Relaxed structures: R-3c Ni3C(01-12) on P42/mnm TiO2(100)

3 cells of Ni3C(01-12) on 5 of TiO2(100), with [2-1-10] along [010]; the film is strained by +0.9% and −1.5% in the plane and +0.4% along its normal. The learned potential PET-MAD placed the film on the substrate, for up to three pairs of terminations. DFT then relaxed up to 6 Å on each side of the interface, with the rest of the substrate held and the rest of the film rigid, and the same atoms of each slab alone.

The interface (24 C, 72 Ni, 80 O and 40 Ti atoms), relaxed in r2SCAN+rVV10:
216
Lattice="0 4.5875 0 -14.787 0 0 0 0 44.8" pbc="T T F"
O -11.831 1.715 6.546
O -8.874 1.715 6.546
O -5.917 1.715 6.546
O -2.959 1.715 6.546
O -0.002 1.715 6.546
Ti -13.312 2.211 7.521
Ti -10.354 2.211 7.521
Ti -7.397 2.211 7.521
Ti -4.44 2.211 7.521
Ti -1.482 2.211 7.521
O -14.784 3.413 8.303
O -11.827 3.413 8.303
O -8.87 3.413 8.303
O -5.912 3.413 8.303
O -2.955 3.413 8.303
O -13.307 1.005 8.889
O -10.35 1.005 8.889
O -7.393 1.005 8.889
O -4.435 1.005 8.889
O -1.478 1.005 8.889
Ti -11.839 4.555 9.762
Ti -8.882 4.555 9.762
Ti -5.924 4.555 9.762
Ti -2.967 4.555 9.762
Ti -0.01 4.555 9.762
O -13.309 3.74 10.657
O -10.352 3.74 10.657
O -7.394 3.74 10.657
O -4.437 3.74 10.657
O -1.479 3.74 10.657
O -11.829 1.45 11.171
O -8.872 1.45 11.171
O -5.914 1.45 11.171
O -2.957 1.45 11.171
O 0 1.45 11.171
Ti -13.308 2.294 12.076
Ti -10.351 2.294 12.076
Ti -7.394 2.294 12.076
Ti -4.436 2.294 12.076
Ti -1.479 2.294 12.076
O -11.83 3.192 12.974
O -8.872 3.192 12.974
O -5.915 3.192 12.974
O -2.957 3.192 12.974
O 0 3.192 12.974
O -13.308 0.898 13.472
O -10.351 0.898 13.472
O -7.394 0.898 13.472
O -4.436 0.898 13.472
O -1.479 0.898 13.472
Ti -11.83 0 14.37
Ti -8.872 0 14.37
Ti -5.915 0 14.37
Ti -2.957 0 14.37
Ti 0 0 14.37
O -13.308 3.689 15.268
O -10.351 3.689 15.268
O -7.394 3.689 15.268
O -4.436 3.689 15.268
O -1.479 3.689 15.268
O -11.83 1.396 15.765
O -8.872 1.396 15.765
O -5.915 1.396 15.765
O -2.957 1.396 15.765
O 0 1.396 15.765
Ti -13.308 2.294 16.663
Ti -10.351 2.294 16.663
Ti -7.394 2.294 16.663
Ti -4.436 2.294 16.663
Ti -1.479 2.294 16.663
O -11.83 3.192 17.561
O -8.872 3.192 17.561
O -5.915 3.192 17.561
O -2.957 3.192 17.561
O 0 3.192 17.561
O -13.308 0.898 18.059
O -10.351 0.898 18.059
O -7.394 0.898 18.059
O -4.436 0.898 18.059
O -1.479 0.898 18.059
Ti -11.83 0 18.957
Ti -8.872 0 18.957
Ti -5.915 0 18.957
Ti -2.957 0 18.957
Ti 0 0 18.957
O -13.307 3.699 19.855
O -10.345 3.704 19.869
O -7.391 3.708 19.87
O -4.438 3.711 19.872
O -1.488 3.702 19.869
O -11.815 1.4 20.403
O -8.872 1.405 20.407
O -5.914 1.409 20.404
O -2.959 1.41 20.403
O -0.014 1.39 20.411
Ti -13.306 2.276 21.228
Ti -7.395 2.296 21.232
Ti -10.348 2.304 21.263
Ti -4.429 2.301 21.256
Ti -1.494 2.304 21.253
O -14.782 3.321 22.099
O -11.836 3.317 22.126
O -8.854 3.313 22.156
O -5.916 3.313 22.165
O -2.975 3.308 22.18
O -13.3 1.12 22.761
O -10.335 1.118 22.797
O -7.388 1.118 22.772
O -4.437 1.107 22.767
O -1.505 1.119 22.801
Ti -5.916 0.017 23.433
Ti -14.782 4.558 23.421
Ti -11.837 4.537 23.485
Ti -8.887 4.569 23.481
Ti -2.929 4.557 23.534
O -10.359 3.825 24.424
O -1.425 3.815 24.42
O -13.336 3.865 24.432
O -7.359 4.007 24.589
O -4.494 4.045 24.615
Ni -5.908 3.579 26.154
Ni -10.698 3.835 26.237
Ni -1.121 3.785 26.244
Ni -13.256 4.407 26.206
Ni -8.221 4.422 26.224
Ni -3.592 4.523 26.216
Ni -11.42 1.383 27.302
Ni -1.584 1.377 27.306
Ni -13.898 2.23 27.314
Ni -8.929 2.224 27.327
Ni -6.436 1.308 27.36
Ni -4.004 2.249 27.351
C -3.198 0.649 27.819
C -13.049 0.655 27.787
C -8.101 0.654 27.818
C -10.57 2.94 27.797
C -5.648 2.93 27.803
C -0.739 2.947 27.796
Ni -12.149 3.7 28.421
Ni -14.63 4.483 28.422
Ni -9.675 4.484 28.441
Ni -7.215 3.681 28.457
Ni -2.305 3.718 28.474
Ni -4.765 4.455 28.493
Ni -12.808 1.424 29.508
Ni -7.871 1.426 29.527
Ni -2.936 1.434 29.526
Ni -10.346 2.16 29.512
Ni -5.4 2.156 29.528
Ni -0.484 2.162 29.509
Ni -13.446 3.683 30.6
Ni -8.517 3.68 30.614
Ni -3.584 3.678 30.628
Ni -10.983 4.487 30.606
Ni -6.055 4.49 30.631
Ni -1.118 4.492 30.617
C -12.584 0.645 31.182
C -7.656 0.646 31.194
C -2.723 0.646 31.191
C -10.119 2.937 31.185
C -5.188 2.934 31.194
C -0.258 2.937 31.184
Ni -14.178 1.394 31.778
Ni -9.249 1.394 31.778
Ni -4.32 1.394 31.778
Ni -11.709 2.185 31.779
Ni -6.78 2.185 31.779
Ni -1.851 2.185 31.779
Ni -9.895 3.725 32.871
Ni -4.966 3.725 32.871
Ni -0.037 3.725 32.871
Ni -12.369 4.444 32.871
Ni -7.44 4.444 32.871
Ni -2.511 4.444 32.871
Ni -10.54 1.392 33.953
Ni -5.611 1.392 33.953
Ni -0.682 1.392 33.953
Ni -13.005 2.186 33.953
Ni -8.076 2.186 33.953
Ni -3.147 2.186 33.953
C -12.136 0.636 34.541
C -7.207 0.636 34.541
C -2.278 0.636 34.541
C -14.6 2.942 34.541
C -9.671 2.942 34.541
C -4.742 2.942 34.541
Ni -11.271 3.677 35.136
Ni -6.342 3.677 35.136
Ni -1.413 3.677 35.136
Ni -13.735 4.488 35.139
Ni -8.806 4.488 35.139
Ni -3.877 4.488 35.139
Ni -11.894 1.399 36.202
Ni -6.965 1.399 36.202
Ni -2.036 1.399 36.202
Ni -14.361 2.178 36.202
Ni -9.432 2.178 36.202
Ni -4.503 2.178 36.202
Ni -12.558 3.697 37.38
Ni -7.629 3.697 37.38
Ni -2.7 3.697 37.38
Ni -10.095 4.464 37.379
Ni -5.166 4.464 37.379
Ni -0.237 4.464 37.379
C -11.672 0.608 37.954
C -6.743 0.608 37.954
C -1.814 0.608 37.954
C -14.135 2.967 37.954
C -9.206 2.967 37.954
C -4.277 2.967 37.954
Ni -13.302 1.368 38.262
Ni -8.373 1.368 38.262
Ni -3.444 1.368 38.262
Ni -10.836 2.204 38.264
Ni -5.907 2.204 38.264
Ni -0.978 2.204 38.264

The strained slab of R-3c Ni3C(01-12) alone (24 C and 72 Ni atoms), relaxed in r2SCAN+rVV10:
96
Lattice="0 4.5875 0 -14.787 0 0 0 0 25.6" pbc="T T F"
Ni -10.755 3.865 6.815
Ni -5.826 3.865 6.815
Ni -0.897 3.865 6.814
Ni -13.22 4.319 6.814
Ni -8.29 4.319 6.815
Ni -3.362 4.319 6.815
Ni -11.437 1.415 7.782
Ni -6.508 1.415 7.782
Ni -1.579 1.414 7.782
Ni -13.901 2.183 7.783
Ni -8.973 2.183 7.782
Ni -4.043 2.183 7.782
C -13.029 0.643 8.32
C -8.1 0.643 8.32
C -3.171 0.643 8.32
C -10.565 2.954 8.32
C -5.636 2.954 8.32
C -0.707 2.953 8.32
Ni -12.144 3.701 9.004
Ni -7.215 3.701 9.004
Ni -2.286 3.701 9.004
Ni -14.608 4.483 9.004
Ni -9.679 4.483 9.004
Ni -4.75 4.483 9.004
Ni -12.794 1.433 10.036
Ni -7.866 1.433 10.036
Ni -2.936 1.433 10.036
Ni -10.33 2.165 10.036
Ni -5.401 2.164 10.036
Ni -0.472 2.165 10.036
Ni -13.44 3.683 11.151
Ni -8.511 3.683 11.151
Ni -3.582 3.683 11.151
Ni -10.977 4.502 11.152
Ni -6.048 4.502 11.152
Ni -1.119 4.502 11.152
C -12.583 0.656 11.709
C -7.654 0.656 11.709
C -2.725 0.656 11.709
C -10.117 2.942 11.71
C -5.188 2.942 11.71
C -0.259 2.942 11.71
Ni -14.176 1.402 12.302
Ni -9.247 1.402 12.302
Ni -4.318 1.402 12.302
Ni -11.707 2.193 12.303
Ni -6.777 2.193 12.303
Ni -1.849 2.193 12.303
Ni -9.892 3.733 13.395
Ni -4.963 3.733 13.395
Ni -0.034 3.733 13.395
Ni -12.367 4.452 13.395
Ni -7.438 4.452 13.395
Ni -2.509 4.452 13.395
Ni -10.538 1.4 14.477
Ni -5.609 1.4 14.477
Ni -0.68 1.4 14.477
Ni -13.002 2.194 14.476
Ni -8.073 2.194 14.476
Ni -3.144 2.194 14.476
C -12.133 0.644 15.065
C -7.204 0.644 15.065
C -2.275 0.644 15.065
C -14.598 2.95 15.065
C -9.669 2.95 15.065
C -4.74 2.95 15.065
Ni -11.268 3.685 15.66
Ni -6.34 3.685 15.66
Ni -1.411 3.685 15.66
Ni -13.732 4.496 15.663
Ni -8.803 4.496 15.663
Ni -3.874 4.496 15.663
Ni -11.892 1.407 16.726
Ni -6.963 1.407 16.726
Ni -2.034 1.407 16.726
Ni -14.359 2.186 16.726
Ni -9.43 2.186 16.726
Ni -4.501 2.186 16.726
Ni -12.556 3.705 17.904
Ni -7.627 3.705 17.904
Ni -2.698 3.705 17.904
Ni -10.092 4.472 17.903
Ni -5.163 4.472 17.903
Ni -0.234 4.472 17.903
C -11.669 0.616 18.478
C -6.74 0.616 18.478
C -1.811 0.616 18.478
C -14.133 2.975 18.478
C -9.204 2.975 18.478
C -4.275 2.975 18.478
Ni -13.3 1.376 18.786
Ni -8.371 1.376 18.786
Ni -3.442 1.376 18.786
Ni -10.834 2.212 18.788
Ni -5.905 2.212 18.788
Ni -0.976 2.212 18.788

The interface (24 C, 72 Ni, 80 O and 40 Ti atoms), relaxed in r2SCAN+rVV10:
216
Lattice="0 4.5875 0 -14.787 0 0 0 0 46.08" pbc="T T F"
O -11.831 1.715 7.03
O -8.874 1.715 7.03
O -5.917 1.715 7.03
O -2.959 1.715 7.03
O -0.002 1.715 7.03
Ti -13.312 2.211 8.005
Ti -10.354 2.211 8.005
Ti -7.397 2.211 8.005
Ti -4.44 2.211 8.005
Ti -1.482 2.211 8.005
O -14.784 3.413 8.787
O -11.827 3.413 8.787
O -8.87 3.413 8.787
O -5.912 3.413 8.787
O -2.955 3.413 8.787
O -13.307 1.005 9.373
O -10.35 1.005 9.373
O -7.393 1.005 9.373
O -4.435 1.005 9.373
O -1.478 1.005 9.373
Ti -11.839 4.555 10.247
Ti -8.882 4.555 10.247
Ti -5.924 4.555 10.247
Ti -2.967 4.555 10.247
Ti -0.01 4.555 10.247
O -13.309 3.74 11.142
O -10.352 3.74 11.142
O -7.394 3.74 11.142
O -4.437 3.74 11.142
O -1.479 3.74 11.142
O -11.829 1.45 11.656
O -8.872 1.45 11.656
O -5.914 1.45 11.656
O -2.957 1.45 11.656
O 0 1.45 11.656
Ti -13.308 2.294 12.56
Ti -10.351 2.294 12.56
Ti -7.394 2.294 12.56
Ti -4.436 2.294 12.56
Ti -1.479 2.294 12.56
O -11.83 3.192 13.458
O -8.872 3.192 13.458
O -5.915 3.192 13.458
O -2.957 3.192 13.458
O 0 3.192 13.458
O -13.308 0.898 13.956
O -10.351 0.898 13.956
O -7.394 0.898 13.956
O -4.436 0.898 13.956
O -1.479 0.898 13.956
Ti -11.83 0 14.854
Ti -8.872 0 14.854
Ti -5.915 0 14.854
Ti -2.957 0 14.854
Ti 0 0 14.854
O -13.308 3.689 15.752
O -10.351 3.689 15.752
O -7.394 3.689 15.752
O -4.436 3.689 15.752
O -1.479 3.689 15.752
O -11.83 1.396 16.25
O -8.872 1.396 16.25
O -5.915 1.396 16.25
O -2.957 1.396 16.25
O 0 1.396 16.25
Ti -13.308 2.294 17.148
Ti -10.351 2.294 17.148
Ti -7.394 2.294 17.148
Ti -4.436 2.294 17.148
Ti -1.479 2.294 17.148
O -11.83 3.192 18.046
O -8.872 3.192 18.046
O -5.915 3.192 18.046
O -2.957 3.192 18.046
O 0 3.192 18.046
O -13.308 0.898 18.544
O -10.351 0.898 18.544
O -7.394 0.898 18.544
O -4.436 0.898 18.544
O -1.479 0.898 18.544
Ti -11.83 0 19.442
Ti -8.872 0 19.442
Ti -5.915 0 19.442
Ti -2.957 0 19.442
Ti 0 0 19.442
O -10.35 3.711 20.337
O -13.315 3.708 20.354
O -7.387 3.708 20.363
O -4.434 3.724 20.365
O -1.482 3.72 20.368
O -11.846 1.407 20.874
O -8.85 1.406 20.88
O -5.923 1.417 20.887
O -2.952 1.434 20.875
O -0.005 1.411 20.892
Ti -13.314 2.298 21.725
Ti -10.346 2.285 21.708
Ti -7.388 2.302 21.739
Ti -4.438 2.284 21.744
Ti -1.482 2.294 21.743
O -11.82 3.32 22.598
O -8.887 3.318 22.606
O -0.007 3.307 22.643
O -5.9 3.298 22.666
O -2.964 3.297 22.709
O -10.35 1.121 23.193
O -4.425 1.069 23.201
O -1.496 1.092 23.248
O -13.314 1.127 23.269
O -7.385 1.114 23.298
Ti -8.872 4.55 23.945
Ti -11.828 4.574 23.906
Ti -14.756 4.538 23.984
Ti -5.951 4.537 24.001
Ti -2.951 4.581 23.989
O -7.458 3.808 24.935
O -13.25 3.886 24.947
O -10.367 4.081 24.996
O -1.427 4.032 25.063
O -4.476 4.186 25.121
Ni -7.894 3.55 26.885
Ni -12.957 3.596 26.881
Ni -10.419 4.315 26.923
Ni -0.651 4.305 26.924
Ni -5.401 4.351 26.967
Ni -3.002 3.473 27.146
C -12.023 0.532 27.411
C -7.042 0.512 27.416
C -14.517 2.772 27.433
C -9.51 2.771 27.402
C -2.197 0.514 27.518
C -4.631 2.754 27.517
Ni -8.65 1.256 27.93
Ni -11.127 2.037 27.93
Ni -13.608 1.284 27.962
Ni -6.217 2.03 27.987
Ni -1.271 1.993 28.038
Ni -3.755 1.252 28.061
Ni -14.24 3.592 29.096
Ni -9.301 3.582 29.08
Ni -11.777 4.309 29.084
Ni -6.85 4.301 29.104
Ni -4.425 3.6 29.18
Ni -1.902 4.289 29.177
Ni -9.952 1.265 30.167
Ni -5.035 1.272 30.223
Ni -0.08 1.256 30.213
Ni -7.496 2.044 30.19
Ni -12.408 2.052 30.18
Ni -2.556 2.057 30.238
C -11.534 0.511 30.769
C -6.626 0.505 30.783
C -1.676 0.51 30.813
C -13.995 2.804 30.777
C -9.082 2.804 30.771
C -4.154 2.811 30.817
Ni -10.671 3.554 31.368
Ni -5.76 3.555 31.397
Ni -0.795 3.55 31.392
Ni -13.123 4.347 31.368
Ni -8.22 4.348 31.371
Ni -3.281 4.358 31.402
Ni -11.313 1.297 32.462
Ni -6.385 1.297 32.462
Ni -1.456 1.297 32.462
Ni -13.788 2.016 32.462
Ni -8.859 2.016 32.462
Ni -3.93 2.016 32.462
Ni -11.977 3.555 33.556
Ni -7.048 3.555 33.556
Ni -2.119 3.555 33.556
Ni -14.437 4.349 33.558
Ni -9.508 4.349 33.558
Ni -4.579 4.349 33.558
C -11.108 0.51 34.146
C -6.179 0.51 34.146
C -1.25 0.51 34.146
C -13.572 2.804 34.145
C -8.643 2.804 34.145
C -3.713 2.804 34.145
Ni -12.709 1.251 34.71
Ni -7.78 1.251 34.71
Ni -2.851 1.251 34.71
Ni -10.244 2.064 34.709
Ni -5.315 2.064 34.709
Ni -0.386 2.064 34.709
Ni -13.345 3.578 35.818
Ni -8.416 3.578 35.818
Ni -3.487 3.578 35.818
Ni -10.882 4.32 35.816
Ni -5.953 4.32 35.816
Ni -1.024 4.32 35.816
Ni -14.005 1.247 36.857
Ni -9.076 1.247 36.857
Ni -4.147 1.247 36.857
Ni -11.539 2.063 36.859
Ni -6.61 2.063 36.859
Ni -1.681 2.063 36.859
C -10.665 0.519 37.532
C -5.736 0.519 37.532
C -0.807 0.519 37.532
C -13.13 2.789 37.533
C -8.201 2.789 37.533
C -3.272 2.789 37.533
Ni -14.73 3.549 38.07
Ni -9.801 3.549 38.07
Ni -4.872 3.549 38.07
Ni -12.265 4.348 38.067
Ni -7.336 4.348 38.067
Ni -2.407 4.348 38.067
Ni -10.443 1.412 39.05
Ni -5.514 1.412 39.05
Ni -0.585 1.412 39.05
Ni -12.909 1.895 39.05
Ni -7.979 1.895 39.05
Ni -3.05 1.895 39.05

The strained slab of R-3c Ni3C(01-12) alone (24 C and 72 Ni atoms), relaxed in r2SCAN+rVV10:
96
Lattice="0 4.5875 0 -14.787 0 0 0 0 25.6" pbc="T T F"
Ni -12.864 3.542 6.823
Ni -7.935 3.542 6.823
Ni -3.006 3.542 6.823
Ni -10.399 4.386 6.823
Ni -5.47 4.386 6.823
Ni -0.541 4.386 6.823
C -12.038 0.548 7.117
C -7.109 0.548 7.117
C -2.18 0.548 7.117
C -14.503 2.792 7.117
C -9.574 2.792 7.117
C -4.645 2.792 7.117
Ni -13.615 1.286 7.672
Ni -8.686 1.286 7.672
Ni -3.757 1.286 7.672
Ni -11.151 2.054 7.672
Ni -6.222 2.054 7.671
Ni -1.293 2.054 7.672
Ni -14.265 3.574 8.877
Ni -9.336 3.574 8.877
Ni -4.407 3.574 8.877
Ni -11.801 4.354 8.877
Ni -6.872 4.354 8.877
Ni -1.943 4.355 8.877
Ni -9.955 1.267 9.924
Ni -5.026 1.267 9.924
Ni -0.097 1.267 9.924
Ni -12.419 2.074 9.925
Ni -7.49 2.074 9.925
Ni -2.561 2.074 9.926
C -11.552 0.529 10.532
C -6.623 0.529 10.532
C -1.694 0.529 10.532
C -14.017 2.811 10.531
C -9.088 2.811 10.531
C -4.159 2.811 10.531
Ni -10.679 3.57 11.132
Ni -5.75 3.57 11.132
Ni -0.821 3.57 11.132
Ni -13.143 4.358 11.133
Ni -8.214 4.358 11.133
Ni -3.285 4.358 11.132
Ni -11.322 1.309 12.203
Ni -6.393 1.309 12.203
Ni -1.464 1.309 12.203
Ni -13.797 2.028 12.203
Ni -8.868 2.028 12.203
Ni -3.939 2.028 12.203
Ni -11.986 3.568 13.297
Ni -7.057 3.568 13.297
Ni -2.128 3.568 13.297
Ni -14.445 4.362 13.299
Ni -9.517 4.362 13.299
Ni -4.588 4.362 13.299
C -11.116 0.522 13.887
C -6.187 0.522 13.887
C -1.258 0.522 13.887
C -13.58 2.816 13.886
C -8.651 2.816 13.886
C -3.722 2.816 13.886
Ni -12.717 1.263 14.451
Ni -7.788 1.263 14.451
Ni -2.86 1.263 14.451
Ni -10.253 2.076 14.45
Ni -5.324 2.076 14.45
Ni -0.395 2.076 14.45
Ni -13.354 3.591 15.559
Ni -8.425 3.591 15.559
Ni -3.496 3.591 15.559
Ni -10.891 4.332 15.557
Ni -5.962 4.332 15.557
Ni -1.033 4.332 15.557
Ni -14.014 1.259 16.598
Ni -9.085 1.259 16.598
Ni -4.155 1.259 16.598
Ni -11.548 2.075 16.6
Ni -6.619 2.075 16.6
Ni -1.69 2.075 16.6
C -10.674 0.531 17.273
C -5.745 0.531 17.273
C -0.816 0.531 17.273
C -13.139 2.802 17.274
C -8.21 2.802 17.274
C -3.281 2.802 17.274
Ni -14.738 3.561 17.811
Ni -9.809 3.561 17.811
Ni -4.88 3.561 17.811
Ni -12.274 4.36 17.808
Ni -7.345 4.36 17.808
Ni -2.416 4.36 17.808
Ni -10.452 1.424 18.791
Ni -5.523 1.424 18.791
Ni -0.594 1.424 18.791
Ni -12.917 1.907 18.791
Ni -7.988 1.907 18.791
Ni -3.059 1.907 18.791
